Relaxed structures from a DFT study of interstitial H in amorphous InGaZnO4 of low density (5.24 g/cm³)

They can include metastable forms and reference structures, such as a clean host or a free molecule. Learned potentials proposed many of the starting structures, and made any amorphous part.

A periodic cell (Ga24HIn24O96Zn24, charge +1), relaxed in HSE06:
169
Lattice="13.4954 0 0 0 13.4954 0 0 0 13.4954" pbc="T T T"
O 9.986 9.547 0.045
Zn 11.787 1.717 0.079
O 9.811 1.538 0.173
O 4.736 11.153 0.212
Ga 6.023 7.75 0.35
In 8.968 13.156 0.293
O 4.547 0.942 0.416
O 1.984 12.585 0.434
O 13.029 0.229 0.641
O 12.822 10.382 0.586
Ga 0.762 5.938 0.722
O 2.55 6.295 0.729
Zn 8.557 2.811 0.757
O 6.046 5.942 0.8
O 2.051 9.557 0.754
O 0.633 4.114 0.99
Ga 11.094 10.51 1.082
O 10.646 12.265 1.085
Zn 2.167 2.928 1.232
Zn 8.95 8.271 1.178
Zn 3.066 11.095 1.219
In 5.861 12.546 1.187
O 4.662 8.036 1.584
Zn 0.395 9.128 1.569
O 3.764 3.717 1.739
Zn 1.102 0.015 1.921
In 4.229 5.725 1.873
O 13.434 7.116 1.86
O 7.873 12.383 1.861
O 11.88 2.096 2.094
O 10.244 7.469 2.334
In 11.709 13.487 2.343
In 4.485 1.925 2.476
Zn 13.136 3.496 2.461
O 8.839 3.18 2.615
Zn 11.696 6.361 2.631
O 2.176 1.458 2.693
O 8.464 9.295 2.92
O 11.236 10.178 2.948
O 6.06 10.844 2.905
O 5.365 0.113 3.01
O 11.509 4.493 2.994
Zn 4.851 9.28 3.022
O 6.004 3.222 3.116
Ga 7.899 11.001 3.081
Ga 10.513 2.716 3.238
O 13.312 12.533 3.216
O 3.409 10.841 3.286
O 10.197 0.79 3.498
O 0.427 9.557 3.539
Ga 10.107 8.816 3.569
H 6.71 0.622 3.838
Ga 7.582 2.866 3.883
O 4.366 5.8 3.882
Zn 0.572 7.498 3.883
Ga 12.735 10.896 3.854
O 0.355 3.493 4.29
O 2.323 7.873 4.347
In 4.888 11.985 4.26
O 7.451 1.015 4.393
Zn 2.196 9.821 4.447
O 8.998 11.67 4.43
In 1.862 2.225 4.626
O 12.542 6.555 4.555
Ga 8.993 13.477 4.558
O 3.905 2.556 4.799
In 5.184 4.225 4.847
O 5.081 8.641 4.908
In 12.122 4.426 5.032
O 10.484 3.095 5.063
O 10.357 8.4 5.315
O 7.183 3.733 5.471
In 3.812 7.058 5.459
O 12.241 11.126 5.607
O 6.369 11.189 5.638
Zn 10.397 11.61 5.921
Ga 6.245 9.405 6.039
O 4.344 12.972 6.035
O 9.725 0.021 6.284
O 2.073 1.053 6.326
Zn 4.206 1.407 6.337
O 2.105 10.636 6.3
In 11.915 7.298 6.408
O 4.748 5.451 6.531
Zn 10.437 1.874 6.587
O 7.597 8.408 6.802
Ga 9.362 8.812 6.799
Zn 2.51 12.557 6.838
O 12.025 5.238 6.935
O 13.492 8.48 6.973
O 12.238 2.237 7.12
In 0.074 10.647 7.168
O 2.986 7.762 7.295
In 7.263 3.096 7.398
O 9.666 10.525 7.354
In 5.685 11.949 7.458
In 0.537 1.318 7.728
O 5.42 2.093 7.672
O 0.982 3.456 7.836
O 5.49 9.739 7.771
Ga 12.691 3.861 7.93
O 10.527 7.853 7.877
In 3.406 9.754 7.859
O 0.804 12.63 7.888
Zn 8.765 0.003 8.046
O 8.908 2.065 8.018
Ga 1.315 7.791 8.047
Ga 5.066 5.419 8.324
O 3.749 11.843 8.419
O 6.92 13.15 8.47
O 6.799 4.69 8.646
Zn 6.819 8.088 8.596
O 12.357 10.926 8.835
O 1.653 9.41 9.001
Ga 10.542 10.818 8.963
Zn 1.84 4.623 9.053
O 0.837 6.374 9.082
O 5.368 7.02 9.205
O 3.781 4.528 9.258
O 9.964 12.529 9.254
In 5.658 1.144 9.485
O 8.397 7.219 9.556
O 13.354 1.049 9.66
O 12.148 3.8 9.671
Ga 10.152 7.831 9.677
In 0.079 12.445 9.911
Ga 7.838 5.5 10.002
Zn 8.914 2.419 10.101
O 9.931 9.577 10.248
O 9.205 4.339 10.294
Ga 3.658 12.123 10.271
Zn 10.919 5.041 10.381
Ga 12.171 2.127 10.509
O 11.479 6.852 10.537
O 10.475 1.432 10.686
O 7.227 1.686 10.689
O 5.213 13.003 10.728
Ga 1.852 9.711 10.848
O 2.309 13.201 10.822
O 3.594 10.37 10.882
Ga 10.445 13.095 10.935
Ga 3.638 3.804 10.992
O 1.807 4.068 10.975
In 0.103 6.816 10.953
O 4.399 2.123 11.104
Zn 5.176 6.662 11.068
O 6.895 10.503 11.28
O 0.689 11.001 11.298
Zn 7.042 12.429 11.293
O 12.137 12.707 11.482
O 6.981 5.862 11.559
O 1.609 8.085 11.663
O 9.108 12.204 11.888
In 8.707 9.955 12.009
O 4.548 4.979 12.055
Zn 5.184 10.149 12.09
O 12.566 2.776 12.186
Ga 0.686 3.638 12.397
O 4.859 8.112 12.359
In 5.988 1.646 12.454
O 0.07 5.565 12.531
In 2.89 0.569 12.598
Ga 6.227 4.826 12.861
O 1.825 2.253 12.997
In 0.018 11.999 13.018
O 6.976 13.423 13.061
O 6.956 3.242 13.351
In 3.03 8.08 13.369
O 7.574 8.502 13.417

A periodic cell (Ga24HIn24O96Zn24, charge +1), relaxed in r2SCAN:
169
Lattice="13.4954 0 0 0 13.4954 0 0 0 13.4954" pbc="T T T"
Zn 11.791 1.639 0.101
O 9.949 9.592 0.058
O 4.694 11.085 0.171
Ga 6.007 7.745 0.294
In 8.92 13.176 0.325
O 4.513 0.966 0.359
O 1.999 12.572 0.445
O 12.794 10.372 0.61
O 13.038 0.204 0.685
Ga 0.735 5.947 0.721
O 2.522 6.299 0.686
O 1.996 9.571 0.678
Zn 8.564 2.777 0.757
O 6.061 5.94 0.756
O 0.632 4.11 0.982
Ga 11.066 10.541 1.098
O 10.637 12.307 1.072
Zn 2.178 2.92 1.21
Zn 8.903 8.342 1.204
Zn 3.056 11.058 1.244
In 5.814 12.489 1.169
O 4.638 8.034 1.529
Zn 0.381 9.104 1.559
O 3.776 3.71 1.725
In 4.217 5.73 1.818
Zn 1.116 0.011 1.94
O 13.399 7.113 1.861
O 7.827 12.462 1.921
O 11.845 2.071 2.091
O 10.238 7.536 2.319
Zn 13.105 3.479 2.432
In 11.7 13.456 2.416
In 4.48 1.892 2.476
O 8.822 3.101 2.61
Zn 11.639 6.363 2.602
O 2.126 1.489 2.665
O 8.468 9.371 2.94
O 6.055 10.81 2.885
O 5.06 13.472 2.876
O 11.479 4.495 2.958
Zn 4.847 9.246 2.997
O 11.222 10.254 2.975
O 6.042 3.116 3.104
Ga 7.882 11.079 3.147
Ga 10.491 2.683 3.261
O 3.388 10.753 3.26
O 13.351 12.528 3.251
O 0.426 9.526 3.523
O 10.172 0.767 3.554
Ga 10.11 8.868 3.576
O 4.39 5.835 3.83
Zn 0.542 7.479 3.881
Ga 12.767 10.885 3.872
Ga 7.599 2.801 3.961
In 4.86 11.953 4.24
O 0.327 3.513 4.264
O 2.29 7.826 4.358
O 12.483 6.579 4.53
Zn 2.194 9.773 4.459
O 8.952 11.761 4.506
In 1.851 2.253 4.606
Ga 8.949 0.088 4.73
O 3.902 2.555 4.753
In 5.201 4.236 4.767
O 5.046 8.631 4.894
In 12.109 4.475 5.005
O 7.687 1.341 5.083
O 10.539 3.084 5.085
O 10.358 8.456 5.321
O 7.212 3.989 5.393
In 3.799 7.021 5.464
O 12.265 11.087 5.627
O 6.371 11.165 5.618
Zn 10.431 11.596 5.891
Ga 6.237 9.38 6.012
O 4.342 12.943 6.028
Zn 4.232 1.377 6.249
O 2.076 1.036 6.286
O 2.121 10.628 6.285
In 11.895 7.327 6.404
O 9.879 13.459 6.394
O 4.675 5.376 6.505
Zn 10.457 1.849 6.575
O 7.598 8.383 6.76
Ga 9.345 8.857 6.8
Zn 2.517 12.552 6.812
O 11.995 5.258 6.939
O 0.014 8.476 6.928
In 7.317 2.916 7.122
In 0.1 10.635 7.203
O 12.18 2.216 7.31
O 3.003 7.752 7.312
O 9.627 10.576 7.362
In 5.705 11.936 7.444
O 5.441 2.029 7.594
In 0.562 1.327 7.701
O 0.988 3.478 7.766
O 5.514 9.7 7.776
Ga 12.701 3.904 7.931
O 10.537 7.928 7.883
In 3.416 9.748 7.865
O 0.829 12.636 7.894
Ga 1.313 7.779 8.019
Zn 8.751 13.418 8.011
O 8.923 2.005 8.052
Ga 5.119 5.278 8.269
O 3.755 11.838 8.403
Zn 6.792 8.073 8.546
O 6.946 13.078 8.547
O 6.831 4.502 8.579
O 12.366 10.95 8.867
Zn 1.865 4.62 9.003
O 0.822 6.34 9.021
O 1.6 9.429 8.964
Ga 10.55 10.816 8.952
O 5.431 6.894 9.148
O 3.785 4.483 9.243
O 10.009 12.553 9.288
H 10.586 1.205 9.403
In 5.633 1.157 9.45
O 8.382 7.194 9.497
O 13.475 1.093 9.685
O 12.258 3.9 9.721
Ga 10.123 7.835 9.672
Ga 7.794 5.465 9.896
In 0.15 12.47 9.939
Zn 8.725 2.506 10.028
O 9.908 9.588 10.247
O 9.199 4.332 10.27
Ga 3.644 12.102 10.251
O 10.57 1.438 10.351
Zn 10.894 5.052 10.363
Ga 12.358 2.22 10.514
O 11.459 6.853 10.516
O 7.251 1.532 10.703
O 5.159 13.024 10.731
Ga 1.813 9.69 10.824
O 3.57 10.333 10.828
O 2.255 13.147 10.806
In 0.096 6.759 10.909
Ga 3.607 3.8 10.989
O 1.767 4.088 10.954
Zn 5.16 6.619 11.014
Ga 10.482 12.995 10.999
O 4.398 2.129 11.057
O 6.87 10.541 11.224
Zn 7.036 12.478 11.207
O 0.628 10.953 11.314
O 6.968 5.813 11.485
O 12.19 12.842 11.526
O 1.614 8.04 11.602
O 9.107 12.208 11.908
In 8.662 9.958 12.004
Zn 5.175 10.142 12.04
O 4.521 4.971 12.061
O 12.536 2.772 12.226
O 4.86 8.092 12.287
Ga 0.675 3.668 12.425
In 5.968 1.62 12.454
O 0.018 5.56 12.536
In 2.877 0.554 12.575
Ga 6.233 4.805 12.824
O 1.81 2.257 12.966
O 6.942 13.366 13.042
In 0.054 11.974 13.061
O 6.988 3.224 13.3
In 3.021 8.092 13.317
O 7.558 8.526 13.397
O 9.803 1.544 13.488

A periodic cell (Ga24HIn24O96Zn24, charge +1), relaxed in HSE06:
169
Lattice="13.4954 0 0 0 13.4954 0 0 0 13.4954" pbc="T T T"
O 9.795 1.545 0.021
Zn 11.787 1.663 0.103
O 9.95 9.581 0.057
O 4.701 11.11 0.184
O 4.509 0.976 0.333
Ga 6.009 7.73 0.296
In 8.926 13.18 0.326
O 1.969 12.561 0.461
O 12.782 10.374 0.588
O 13.012 0.198 0.677
Ga 0.751 5.936 0.716
O 6.045 5.925 0.75
O 2.535 6.298 0.706
O 2.016 9.553 0.698
Zn 8.554 2.799 0.76
O 0.638 4.107 0.98
Ga 11.061 10.535 1.099
O 10.618 12.293 1.099
Zn 2.183 2.917 1.215
Zn 8.905 8.326 1.202
Zn 3.059 11.056 1.246
In 5.827 12.497 1.169
O 4.657 8.028 1.537
Zn 0.377 9.116 1.543
O 3.784 3.702 1.724
In 4.224 5.717 1.827
O 13.406 7.107 1.843
Zn 1.089 0.011 1.949
O 7.829 12.451 1.9
O 11.848 2.076 2.094
O 10.215 7.504 2.334
Zn 13.115 3.476 2.44
In 11.684 13.466 2.405
In 4.49 1.898 2.468
O 8.823 3.118 2.617
Zn 11.647 6.363 2.592
O 2.115 1.489 2.675
O 8.476 9.376 2.931
O 6.064 10.825 2.891
O 5.051 13.479 2.856
O 11.494 4.496 2.955
Zn 4.87 9.249 3.005
O 11.226 10.214 2.966
O 6.034 3.118 3.12
Ga 7.889 11.081 3.136
O 13.312 12.526 3.244
Ga 10.494 2.695 3.258
O 3.405 10.757 3.277
O 10.178 0.78 3.55
O 0.426 9.537 3.51
Ga 10.101 8.845 3.576
O 4.355 5.814 3.834
Zn 0.544 7.487 3.858
Ga 12.752 10.879 3.864
Ga 7.598 2.814 3.963
In 4.866 11.97 4.228
O 0.342 3.513 4.272
O 2.279 7.83 4.384
O 12.492 6.583 4.535
Zn 2.191 9.777 4.454
O 8.946 11.775 4.494
In 1.859 2.253 4.606
Ga 8.952 0.098 4.715
O 3.897 2.566 4.766
In 5.193 4.239 4.773
O 5.071 8.597 4.89
In 12.128 4.482 4.991
O 7.692 1.344 5.054
O 10.567 3.095 5.076
O 10.351 8.43 5.32
O 7.197 3.988 5.399
In 3.795 7.024 5.46
O 12.258 11.084 5.617
O 6.34 11.161 5.613
Zn 10.42 11.602 5.889
Ga 6.222 9.381 6.017
O 4.325 12.947 6.012
O 2.054 1.046 6.285
Zn 4.237 1.383 6.257
O 2.09 10.631 6.293
In 11.899 7.318 6.404
O 9.876 13.467 6.38
O 4.685 5.398 6.498
Zn 10.46 1.856 6.562
O 7.594 8.41 6.777
Ga 9.351 8.835 6.801
Zn 2.499 12.556 6.807
O 12.02 5.251 6.921
O 13.481 8.48 6.977
In 7.308 2.951 7.138
In 0.078 10.643 7.194
O 12.182 2.201 7.313
O 2.982 7.766 7.299
O 9.658 10.548 7.357
In 5.672 11.934 7.426
O 5.451 2.045 7.599
In 0.558 1.329 7.706
O 0.974 3.471 7.789
O 5.478 9.715 7.758
Ga 12.689 3.89 7.924
O 10.529 7.889 7.879
In 3.392 9.756 7.851
O 0.811 12.64 7.895
O 8.911 2.024 8.037
Ga 1.31 7.789 8.038
Zn 8.745 13.431 7.995
Ga 5.117 5.3 8.264
O 3.741 11.838 8.399
Zn 6.805 8.062 8.549
O 6.926 13.094 8.465
O 6.834 4.531 8.577
O 12.362 10.958 8.862
Zn 1.849 4.624 9.02
O 1.623 9.424 8.988
Ga 10.55 10.813 8.952
O 0.832 6.364 9.064
O 3.78 4.509 9.226
O 5.43 6.907 9.15
O 9.984 12.539 9.29
In 5.675 1.149 9.434
H 10.597 1.181 9.406
O 8.394 7.19 9.51
O 13.474 1.081 9.683
O 12.228 3.88 9.706
Ga 10.132 7.83 9.673
Ga 7.801 5.467 9.908
In 0.146 12.467 9.932
Zn 8.743 2.505 10.023
O 9.914 9.581 10.247
Ga 3.657 12.117 10.248
O 10.58 1.419 10.348
O 9.199 4.336 10.289
Zn 10.903 5.047 10.393
Ga 12.362 2.213 10.505
O 11.464 6.856 10.536
O 7.277 1.511 10.695
O 5.191 13.016 10.692
Ga 1.827 9.708 10.839
O 2.284 13.16 10.828
In 0.092 6.799 10.933
O 3.573 10.361 10.852
O 4.465 2.15 11.009
Ga 3.635 3.792 10.954
O 1.793 4.036 10.951
Zn 5.16 6.624 11.017
Ga 10.476 12.979 10.992
Zn 7.034 12.468 11.249
O 6.886 10.535 11.264
O 0.646 10.982 11.314
O 6.965 5.812 11.487
O 12.182 12.82 11.509
O 1.597 8.072 11.634
O 9.119 12.203 11.927
O 4.524 4.965 12.04
In 8.673 9.944 12.01
Zn 5.172 10.144 12.057
O 12.55 2.771 12.213
O 4.85 8.09 12.303
In 5.969 1.618 12.431
Ga 0.697 3.651 12.417
O 0.064 5.556 12.52
In 2.854 0.527 12.614
Ga 6.223 4.799 12.815
O 1.803 2.233 12.983
In 0.032 11.98 13.054
O 6.947 13.386 13.055
O 6.978 3.219 13.283
In 3.027 8.08 13.338
O 7.564 8.494 13.39

A periodic cell (Ga24HIn24O96Zn24, charge +1), relaxed in r2SCAN:
169
Lattice="13.4954 0 0 0 13.4954 0 0 0 13.4954" pbc="T T T"
Zn 11.768 1.701 0.108
O 9.983 9.508 0.062
O 9.791 1.544 0.185
O 4.685 11.147 0.156
In 8.927 13.164 0.342
O 4.551 0.977 0.371
Ga 6 7.767 0.386
O 1.975 12.578 0.463
O 12.804 10.356 0.602
O 13.01 0.219 0.655
Ga 0.736 5.938 0.735
O 2.007 9.586 0.727
Zn 8.542 2.796 0.837
O 6.055 5.961 0.842
O 2.527 6.291 0.757
O 0.624 4.103 0.976
Ga 11.075 10.491 1.1
O 10.619 12.246 1.087
Zn 2.18 2.938 1.215
Zn 8.91 8.287 1.217
In 5.788 12.551 1.179
Zn 3.055 11.087 1.264
O 4.628 8.043 1.616
Zn 0.382 9.103 1.578
O 3.789 3.716 1.723
Zn 1.083 0.024 1.935
In 4.218 5.732 1.918
O 13.399 7.111 1.872
O 7.803 12.438 1.904
O 11.879 2.08 2.119
Zn 13.104 3.515 2.444
O 10.202 7.482 2.363
In 11.688 13.457 2.37
In 4.474 1.934 2.54
Zn 11.651 6.363 2.624
O 2.097 1.501 2.663
O 8.804 3.169 2.678
O 5.055 0.015 2.902
O 8.448 9.338 2.935
O 6.04 10.827 2.919
O 11.465 4.496 2.972
O 11.23 10.185 2.972
Zn 4.832 9.277 3.061
Ga 7.872 11.048 3.124
Ga 10.492 2.689 3.248
O 6.023 3.173 3.203
O 13.319 12.516 3.233
O 3.385 10.791 3.281
O 10.13 0.767 3.461
O 0.427 9.519 3.538
Ga 10.084 8.839 3.596
O 4.451 5.795 3.922
Zn 0.544 7.47 3.901
Ga 12.752 10.872 3.863
Ga 7.595 2.818 4.005
O 0.342 3.6 4.262
O 2.312 7.825 4.318
In 4.866 11.988 4.266
O 12.482 6.574 4.545
Zn 2.192 9.779 4.45
O 8.986 11.685 4.477
In 1.779 2.253 4.595
Ga 9.018 0.005 4.665
O 3.832 2.575 4.779
O 7.621 1.159 4.906
In 5.199 4.193 4.942
In 12.081 4.449 5.031
O 5.037 8.687 4.971
O 10.495 3.071 5.069
O 10.325 8.423 5.345
In 3.804 7.051 5.465
O 7.146 3.695 5.644
O 12.265 11.049 5.623
O 6.357 11.208 5.675
Zn 10.435 11.542 5.91
O 4.295 12.982 6.027
Ga 6.24 9.43 6.089
O 1.987 1.009 6.261
Zn 4.012 1.397 6.32
O 2.115 10.594 6.288
O 9.94 13.45 6.321
In 11.89 7.31 6.418
Zn 10.489 1.879 6.603
O 4.695 5.465 6.575
O 7.566 8.382 6.844
Ga 9.324 8.817 6.834
Zn 2.478 12.516 6.797
In 7.197 1.961 6.851
O 12.039 5.251 6.958
O 0.016 8.446 6.952
O 12.286 2.267 7.101
In 0.101 10.602 7.192
O 3.009 7.746 7.328
O 9.639 10.534 7.387
In 5.668 12.036 7.477
O 5.216 2.136 7.615
In 0.537 1.295 7.744
O 1.04 3.439 7.846
H 7.287 4.724 7.767
Ga 12.747 3.879 7.93
O 10.509 7.861 7.903
In 3.432 9.74 7.885
O 5.541 9.775 7.86
O 0.808 12.604 7.901
O 6.99 0.025 7.976
O 8.969 1.997 7.964
Ga 1.321 7.77 8.048
Zn 8.967 13.431 8.061
Ga 5.007 5.463 8.348
O 3.714 11.835 8.366
O 6.822 4.775 8.619
Zn 6.765 8.179 8.676
O 12.363 10.885 8.857
O 1.621 9.414 8.989
Ga 10.554 10.772 8.99
Zn 1.87 4.61 9.067
O 0.844 6.339 9.067
O 3.808 4.524 9.336
O 5.334 7.043 9.255
O 9.947 12.459 9.344
In 5.588 1.306 9.463
O 8.371 7.274 9.608
O 13.349 1.031 9.686
O 12.19 3.788 9.676
Ga 10.154 7.827 9.707
In 0.057 12.42 9.921
Zn 8.884 2.431 9.953
Ga 7.879 5.547 10.054
O 9.22 4.347 10.245
Ga 3.71 12.114 10.22
Zn 10.943 5.028 10.34
O 9.951 9.564 10.295
O 5.383 12.909 10.36
Ga 12.145 2.113 10.518
O 11.487 6.835 10.531
O 10.435 1.43 10.65
O 7.204 1.744 10.652
Ga 1.869 9.708 10.838
O 3.63 10.344 10.804
O 2.401 13.209 10.809
In 0.121 6.793 10.949
O 1.773 4.114 10.999
Ga 10.425 13.101 11.001
O 4.378 2.115 11.109
Ga 3.594 3.8 11.076
Zn 5.128 6.633 11.105
O 6.883 10.468 11.249
O 0.725 11.011 11.315
Zn 7.037 12.397 11.325
O 12.125 12.692 11.511
O 6.938 5.824 11.564
O 1.641 8.07 11.643
O 9.079 12.195 11.931
In 8.695 9.941 12.034
O 4.514 4.97 12.138
Zn 5.176 10.117 12.075
O 12.531 2.759 12.203
Ga 0.644 3.643 12.416
O 4.849 8.101 12.376
In 6.011 1.68 12.461
O 0.019 5.571 12.55
In 2.88 0.553 12.629
Ga 6.212 4.825 12.921
O 1.834 2.275 12.969
In 0.017 11.977 13.048
O 6.936 13.402 13.03
O 6.973 3.253 13.395
In 3.01 8.086 13.393
O 7.547 8.527 13.443

A periodic cell (Ga24HIn24O96Zn24, charge +1), relaxed in HSE06:
169
Lattice="13.4954 0 0 0 13.4954 0 0 0 13.4954" pbc="T T T"
O 9.985 9.499 0.048
Zn 11.758 1.716 0.1
O 9.777 1.536 0.197
O 4.688 11.175 0.183
In 8.918 13.163 0.326
O 4.577 0.998 0.376
Ga 5.999 7.758 0.396
O 1.951 12.573 0.487
O 12.977 0.204 0.642
O 12.793 10.367 0.564
Ga 0.752 5.928 0.728
O 2.024 9.574 0.748
Zn 8.554 2.822 0.843
O 6.039 5.951 0.842
O 2.54 6.296 0.775
O 0.632 4.102 0.977
Ga 11.07 10.489 1.085
O 10.58 12.232 1.113
Zn 2.185 2.933 1.238
Zn 8.915 8.275 1.207
In 5.789 12.578 1.18
Zn 3.055 11.086 1.281
O 4.644 8.042 1.63
Zn 0.37 9.119 1.554
O 3.786 3.713 1.759
O 13.402 7.106 1.85
Zn 1.048 0.024 1.946
In 4.223 5.724 1.929
O 7.791 12.443 1.879
O 11.876 2.081 2.111
Zn 13.117 3.501 2.45
O 10.178 7.45 2.372
In 11.66 13.463 2.351
In 4.488 1.943 2.558
Zn 11.654 6.363 2.609
O 2.075 1.496 2.686
O 8.816 3.193 2.687
O 5.044 0.023 2.903
O 8.464 9.356 2.911
O 11.237 10.145 2.947
O 6.052 10.844 2.947
O 11.486 4.496 2.967
Zn 4.857 9.285 3.075
Ga 7.879 11.06 3.104
Ga 10.502 2.701 3.25
O 6.024 3.18 3.218
O 13.269 12.516 3.223
O 3.402 10.797 3.305
O 10.136 0.784 3.46
O 0.428 9.532 3.517
Ga 10.076 8.819 3.587
Ga 12.735 10.864 3.845
O 4.432 5.789 3.928
Zn 0.541 7.48 3.872
Ga 7.602 2.849 4.008
O 0.351 3.586 4.272
O 2.295 7.824 4.349
In 4.872 12.003 4.275
Zn 2.189 9.778 4.444
O 12.484 6.582 4.546
O 8.975 11.707 4.459
In 1.79 2.253 4.607
Ga 9.023 0.022 4.657
O 3.833 2.584 4.796
O 7.642 1.189 4.897
In 5.195 4.202 4.947
In 12.103 4.463 5.015
O 5.045 8.671 4.979
O 10.532 3.084 5.065
O 10.312 8.403 5.337
In 3.799 7.055 5.465
O 7.136 3.704 5.646
O 12.248 11.031 5.603
O 6.32 11.215 5.702
Zn 10.417 11.539 5.9
O 4.274 12.982 6.031
Ga 6.219 9.44 6.105
O 1.977 1.027 6.278
Zn 4.009 1.399 6.338
O 2.079 10.591 6.292
O 9.946 13.451 6.304
In 11.888 7.303 6.416
Zn 10.496 1.883 6.595
O 4.696 5.478 6.571
In 7.202 1.962 6.836
Ga 9.318 8.792 6.826
Zn 2.455 12.513 6.8
O 12.064 5.246 6.94
O 7.554 8.4 6.851
O 13.483 8.441 6.999
O 12.286 2.247 7.125
In 0.074 10.597 7.166
O 2.987 7.755 7.319
O 9.644 10.507 7.373
In 5.639 12.046 7.498
O 5.241 2.124 7.622
In 0.534 1.296 7.759
H 7.285 4.726 7.775
O 6.996 0.021 7.911
O 8.964 1.998 7.949
O 1.022 3.433 7.876
Ga 12.734 3.868 7.927
O 10.497 7.832 7.894
In 3.407 9.742 7.867
O 5.508 9.779 7.861
O 0.763 12.6 7.887
Zn 8.96 13.427 8.036
Ga 1.315 7.774 8.071
Ga 5.002 5.472 8.342
O 3.683 11.82 8.361
O 6.821 4.795 8.621
Zn 6.757 8.173 8.672
O 12.336 10.863 8.832
O 1.639 9.405 9.011
Ga 10.527 10.761 8.981
Zn 1.851 4.609 9.099
O 0.855 6.36 9.118
O 3.802 4.536 9.32
O 5.332 7.041 9.258
O 9.93 12.449 9.332
In 5.632 1.299 9.456
O 8.376 7.269 9.607
O 13.346 1.005 9.691
O 12.165 3.774 9.665
Ga 10.154 7.821 9.701
Zn 8.901 2.432 9.945
In 13.472 12.392 9.878
Ga 7.88 5.551 10.058
Ga 3.741 12.117 10.214
O 5.449 12.853 10.22
O 9.218 4.353 10.255
O 9.941 9.555 10.289
Zn 10.949 5.022 10.367
Ga 12.155 2.107 10.514
O 11.485 6.84 10.545
O 7.245 1.683 10.649
O 10.451 1.42 10.652
Ga 1.879 9.738 10.847
O 3.635 10.367 10.837
O 2.527 13.265 10.851
Ga 3.636 3.794 11.046
O 1.811 4.045 11.009
In 0.107 6.837 10.975
Ga 10.409 13.095 10.986
O 4.473 2.145 11.083
Zn 5.136 6.647 11.112
O 6.891 10.469 11.289
O 0.767 11.086 11.288
Zn 7.051 12.401 11.301
O 12.098 12.65 11.489
O 6.945 5.832 11.567
O 1.604 8.121 11.679
O 9.082 12.192 11.931
In 8.695 9.93 12.036
O 4.529 4.969 12.121
Zn 5.175 10.127 12.104
O 12.55 2.756 12.194
Ga 0.676 3.614 12.421
O 4.837 8.103 12.397
In 6.042 1.687 12.456
O 0.071 5.566 12.532
In 2.892 0.531 12.691
Ga 6.216 4.831 12.913
O 1.829 2.236 13.01
In 0.009 11.991 13.027
O 6.927 13.398 13.014
O 6.991 3.264 13.373
In 3.011 8.082 13.41
O 7.547 8.5 13.438
